Relaxed structures: I41/a ZrGeO4(001) on Pnma BaBr2(100)

2 cells of ZrGeO4(001) on 1 of BaBr2(100), with [100] along [010]; the film is strained by +1.9% and +1.5% in the plane and −1.2% along its normal. The learned potential PET-MAD placed the film on the substrate, for up to three pairs of terminations. DFT then relaxed up to 6 Å on each side of the interface, with the rest of the substrate held and the rest of the film rigid, and the same atoms of each slab alone.

The interface (10 Ba, 20 Br, 14 Ge, 56 O and 14 Zr atoms), relaxed in r2SCAN+rVV10:
114
Lattice="4.9392 0 0 0 9.9239 0 0 0 51.84" pbc="T T F"
Br 1.23 3.157 6.797
Br 1.233 9.135 7.056
Ba 3.701 1.277 8.104
Ba 1.237 6.182 8.412
Br 3.708 4.383 9.229
Br 3.709 8.252 9.997
Br 1.233 1.643 10.575
Br 1.234 5.674 11.598
Ba 3.704 3.784 12.445
Ba 1.235 8.746 12.426
Br 3.704 0.692 13.31
Br 3.704 6.655 14.264
Br 1.235 3.269 14.727
Br 1.235 9.232 15.681
Ba 1.235 6.14 16.546
Ba 3.704 1.178 16.566
Br 3.704 4.269 17.431
Br 3.704 8.231 18.385
Br 1.235 1.693 18.848
Br 1.235 5.654 19.802
Ba 3.704 3.784 20.686
Ba 1.235 8.746 20.667
Br 3.733 0.696 21.558
Br 3.739 6.635 22.514
Br 1.149 3.298 22.984
Br 1.402 9.315 23.885
Ba 1.28 6.162 24.828
Ba 3.882 1.072 24.89
Br 3.504 4.043 25.646
Br 3.933 7.988 26.001
O 4.437 0.476 27.644
O 2.002 2.34 27.665
O 4.505 5.343 27.842
O 1.923 7.272 27.752
Ge 0.774 1.373 28.476
Zr 3.256 3.838 28.594
Ge 0.76 6.321 28.636
Zr 3.24 8.752 28.59
O 1.654 0.022 29.296
O 4.83 2.682 29.36
O 1.699 4.988 29.413
O 4.794 7.653 29.444
O 4.091 0.029 30.323
O 2.396 2.672 30.332
O 2.37 7.628 30.35
O 4.112 4.988 30.384
Ge 3.248 1.353 31.158
Zr 0.782 3.827 31.173
Ge 3.241 6.313 31.192
Zr 0.761 8.803 31.173
O 1.918 0.514 32.002
O 4.571 2.185 32.017
O 1.915 5.476 32.036
O 4.561 7.163 32.038
O 1.92 3.005 32.926
O 4.566 4.663 32.927
O 1.92 7.967 32.926
O 4.566 9.625 32.927
Zr 0.774 1.351 33.782
Ge 3.243 3.833 33.789
Zr 0.774 6.313 33.782
Ge 3.243 8.795 33.789
O 2.398 0.189 34.646
O 4.084 2.511 34.645
O 2.398 5.151 34.646
O 4.084 7.473 34.645
O 4.869 0.19 35.53
O 1.613 2.51 35.53
O 4.869 5.152 35.53
O 1.613 7.472 35.53
Zr 3.243 1.353 36.393
Ge 0.774 3.833 36.385
Zr 3.243 6.315 36.393
Ge 0.774 8.795 36.385
O 4.39 3.006 37.247
O 2.098 4.661 37.246
O 4.39 7.968 37.247
O 2.098 9.623 37.246
O 4.39 0.524 38.138
O 2.096 2.182 38.139
O 4.39 5.486 38.138
O 2.096 7.144 38.139
Ge 0.773 1.352 39.001
Zr 3.244 3.832 38.994
Ge 0.773 6.314 39.001
Zr 3.244 8.794 38.994
O 1.615 0.03 39.856
O 4.868 2.67 39.858
O 1.615 4.992 39.856
O 4.868 7.632 39.858
O 4.086 0.015 40.766
O 2.397 2.689 40.765
O 4.086 4.977 40.766
O 2.397 7.651 40.765
Ge 3.242 1.353 41.597
Zr 0.771 3.833 41.618
Ge 3.242 6.314 41.597
Zr 0.771 8.795 41.618
O 1.905 0.504 42.408
O 4.58 2.2 42.41
O 1.905 5.466 42.408
O 4.58 7.162 42.41
O 1.966 2.935 43.442
O 4.519 4.732 43.441
O 1.966 7.897 43.442
O 4.519 9.694 43.441
Zr 0.773 1.351 44.128
Zr 0.773 6.313 44.128
Ge 3.242 3.833 44.355
Ge 3.242 8.795 44.355
O 2.188 0.126 45.064
O 4.298 2.58 45.065
O 2.188 5.088 45.064
O 4.298 7.542 45.065

The strained slab of I41/a ZrGeO4(001) alone (14 Ge, 56 O and 14 Zr atoms), relaxed in r2SCAN+rVV10:
84
Lattice="4.9392 0 0 0 9.9239 0 0 0 30.72" pbc="T T F"
O 4.48 0.29 6.687
O 2.042 2.405 6.687
O 4.479 5.252 6.687
O 2.041 7.367 6.687
Ge 0.791 1.347 7.395
Ge 0.791 6.309 7.395
Zr 3.261 3.828 7.614
Zr 3.261 8.79 7.614
O 1.688 0.072 8.31
O 4.833 2.623 8.311
O 1.688 5.034 8.311
O 4.834 7.585 8.31
O 2.416 2.695 9.341
O 4.105 4.961 9.341
O 2.416 7.657 9.34
O 4.106 9.923 9.341
Ge 3.261 1.347 10.141
Zr 0.791 3.828 10.14
Ge 3.261 6.309 10.141
Zr 0.791 8.79 10.14
O 1.932 0.508 10.985
O 4.59 2.186 10.985
O 1.932 5.47 10.985
O 4.59 7.148 10.985
O 1.938 3 11.897
O 4.584 4.657 11.898
O 1.938 7.961 11.897
O 4.584 9.619 11.898
Zr 0.792 1.346 12.753
Ge 3.261 3.828 12.76
Zr 0.792 6.308 12.753
Ge 3.261 8.79 12.76
O 2.416 0.184 13.617
O 4.102 2.506 13.615
O 2.416 5.146 13.617
O 4.102 7.468 13.615
O 4.886 0.185 14.5
O 1.631 2.505 14.501
O 4.886 5.146 14.5
O 1.631 7.466 14.501
Zr 3.26 1.348 15.363
Ge 0.792 3.828 15.355
Zr 3.26 6.31 15.363
Ge 0.792 8.79 15.355
O 4.408 3.001 16.218
O 2.115 4.655 16.217
O 4.408 7.963 16.218
O 2.115 9.617 16.217
O 4.408 0.519 17.109
O 2.114 2.176 17.11
O 4.408 5.481 17.109
O 2.114 7.138 17.11
Ge 0.791 1.347 17.972
Zr 3.261 3.827 17.965
Ge 0.791 6.309 17.972
Zr 3.261 8.789 17.965
O 1.632 0.025 18.827
O 4.886 2.665 18.828
O 1.632 4.987 18.827
O 4.886 7.627 18.828
O 4.104 0.009 19.737
O 2.415 2.683 19.736
O 4.104 4.971 19.737
O 2.415 7.645 19.736
Ge 3.26 1.347 20.568
Zr 0.789 3.827 20.588
Ge 3.26 6.309 20.568
Zr 0.789 8.789 20.588
O 1.923 0.498 21.379
O 4.598 2.194 21.381
O 1.923 5.46 21.379
O 4.598 7.156 21.381
O 1.984 2.929 22.413
O 4.537 4.726 22.412
O 1.984 7.891 22.413
O 4.537 9.688 22.412
Zr 0.791 1.345 23.098
Zr 0.791 6.307 23.098
Ge 3.26 3.827 23.326
Ge 3.26 8.789 23.326
O 2.206 0.12 24.034
O 4.316 2.575 24.035
O 2.206 5.082 24.034
O 4.316 7.536 24.035

The interface (10 Ba, 20 Br, 14 Ge, 56 O and 14 Zr atoms), relaxed in r2SCAN+rVV10:
114
Lattice="4.9392 0 0 0 9.9239 0 0 0 51.84" pbc="T T F"
Br 3.713 6.532 6.527
Br 1.242 9.693 7.396
Ba 1.242 6.434 8.45
Ba 3.71 1.099 8.836
Br 3.703 4.207 9.407
Br 3.707 8.261 10.464
Br 1.238 1.682 11.018
Br 1.235 5.663 11.809
Ba 3.704 3.784 12.775
Ba 1.235 8.746 12.756
Br 3.704 0.692 13.64
Br 3.704 6.655 14.594
Br 1.235 3.269 15.057
Br 1.235 9.232 16.011
Ba 3.704 1.178 16.895
Ba 1.235 6.14 16.876
Br 3.704 4.269 17.761
Br 3.704 8.231 18.715
Br 1.235 1.693 19.177
Br 1.235 5.654 20.132
Ba 3.704 3.784 21.016
Ba 1.235 8.746 20.997
Br 3.705 0.663 21.896
Br 3.708 6.654 22.85
Br 1.241 3.308 23.156
Br 1.234 9.142 24.482
Ba 3.72 1.323 25.072
Ba 1.239 6.018 25.178
Br 3.729 4.476 26.086
Br 1.238 2.406 26.514
O 1.188 5.185 27.932
O 3.756 1.779 28.011
O 3.684 7.114 27.954
O 1.244 9.687 28.034
Ge 2.513 6.008 28.745
Ge 2.416 0.905 28.766
Zr 0.006 3.434 28.798
Zr 4.932 8.406 29.005
O 3.38 4.639 29.531
O 1.562 2.241 29.631
O 1.616 7.244 29.718
O 3.332 9.581 29.715
O 4.088 2.333 30.607
O 0.864 4.571 30.58
O 4.098 7.22 30.65
O 0.832 9.573 30.674
Zr 2.462 3.431 31.424
Ge 0.024 5.885 31.444
Ge 4.914 0.997 31.453
Zr 2.465 8.403 31.468
O 3.607 0.141 32.312
O 1.317 1.816 32.295
O 3.615 5.061 32.269
O 1.324 6.741 32.313
O 3.613 2.61 33.2
O 1.319 4.268 33.201
O 3.613 7.572 33.2
O 1.319 9.23 33.201
Zr 2.466 0.956 34.056
Ge 4.935 3.438 34.063
Zr 2.466 5.918 34.056
Ge 4.935 8.4 34.063
O 0.838 2.116 34.918
O 4.091 4.756 34.92
O 0.838 7.078 34.918
O 4.091 9.718 34.92
O 3.305 2.115 35.804
O 1.622 4.757 35.804
O 3.305 7.077 35.804
O 1.622 9.719 35.804
Zr 4.935 0.958 36.667
Ge 2.466 3.438 36.659
Zr 4.935 5.92 36.667
Ge 2.466 8.4 36.659
O 1.144 2.611 37.521
O 3.79 4.266 37.52
O 1.144 7.573 37.521
O 3.79 9.228 37.52
O 1.143 0.129 38.412
O 3.789 1.787 38.413
O 1.143 5.091 38.412
O 3.789 6.749 38.413
Ge 2.466 0.957 39.275
Zr 4.936 3.437 39.268
Ge 2.466 5.919 39.275
Zr 4.936 8.399 39.268
O 1.621 2.275 40.132
O 3.307 4.597 40.13
O 1.621 7.237 40.132
O 3.307 9.559 40.13
O 4.09 2.294 41.039
O 0.84 4.582 41.04
O 4.09 7.256 41.039
O 0.84 9.544 41.04
Ge 4.935 0.957 41.871
Zr 2.464 3.438 41.892
Ge 4.935 5.919 41.871
Zr 2.464 8.4 41.892
O 3.598 0.109 42.682
O 1.333 1.805 42.684
O 3.598 5.071 42.682
O 1.333 6.767 42.684
O 3.659 2.54 43.716
O 1.272 4.337 43.715
O 3.659 7.502 43.716
O 1.272 9.299 43.715
Zr 2.466 0.956 44.401
Zr 2.466 5.918 44.401
Ge 4.935 3.438 44.629
Ge 4.935 8.4 44.629
O 1.051 2.185 45.339
O 3.881 4.693 45.337
O 1.051 7.147 45.339
O 3.881 9.655 45.337

The slab of Pnma BaBr2(100) alone (10 Ba and 20 Br atoms), relaxed in r2SCAN+rVV10:
30
Lattice="4.9392 0 0 0 9.9239 0 0 0 34.56" pbc="T T F"
Br 3.713 6.532 6.929
Br 1.242 9.693 7.797
Ba 1.242 6.434 8.852
Ba 3.71 1.099 9.238
Br 3.703 4.207 9.808
Br 3.707 8.261 10.866
Br 1.238 1.682 11.42
Br 1.235 5.663 12.21
Ba 3.704 3.784 13.176
Ba 1.235 8.746 13.157
Br 3.704 0.692 14.041
Br 3.704 6.655 14.996
Br 1.235 3.269 15.458
Br 1.235 9.232 16.413
Ba 3.704 1.178 17.297
Ba 1.235 6.14 17.278
Br 3.704 4.269 18.162
Br 3.704 8.231 19.116
Br 1.235 1.693 19.579
Br 1.235 5.654 20.533
Ba 3.704 3.784 21.418
Ba 1.235 8.746 21.398
Br 3.704 0.699 22.364
Br 3.703 6.661 23.135
Br 1.234 3.283 23.689
Br 1.232 9.16 24.786
Ba 1.231 6.054 25.325
Ba 3.69 1.498 25.693
Br 3.7 4.726 26.722
Br 1.221 1.647 27.59
